Relaxed surfaces of LiGa2PS2 (Cmc21)

Miller indices refer to the conventional cell with roughly a = 3.8 Å, b = 20.1 Å, c = 6.2 Å. A slab's termination, or an adsorbate's site, needn't be the most stable one. Unless it was free, the lattice is the bulk crystal's, which may come from another functional.

A (010) slab (8 Ga, 4 Li, 4 P and 8 S atoms), relaxed in r2SCAN:
24
Lattice="3.7732 0 0 0 6.2956 0 0 0 32.131" pbc="T T F"
S 0 0.612 7.022
Li 0 2.966 7.31
Ga 1.887 6.287 8.193
S 1.887 3.978 8.266
P 1.887 0.861 10.386
Ga 1.887 3.223 10.428
Ga 0 0.087 11.538
P 0 4.017 11.562
S 0 0.821 13.701
Ga 0 3.103 13.723
S 1.887 3.819 14.861
Li 1.887 6.259 14.919
Li 1.887 3.112 17.212
S 1.887 0.671 17.27
S 0 3.968 18.43
Ga 0 6.251 18.408
P 0 0.869 20.569
Ga 0 3.235 20.593
Ga 1.887 0.075 21.703
P 1.887 4.009 21.745
S 1.887 0.831 23.865
Ga 1.887 3.139 23.938
Li 0 6.114 24.821
S 0 3.76 25.109
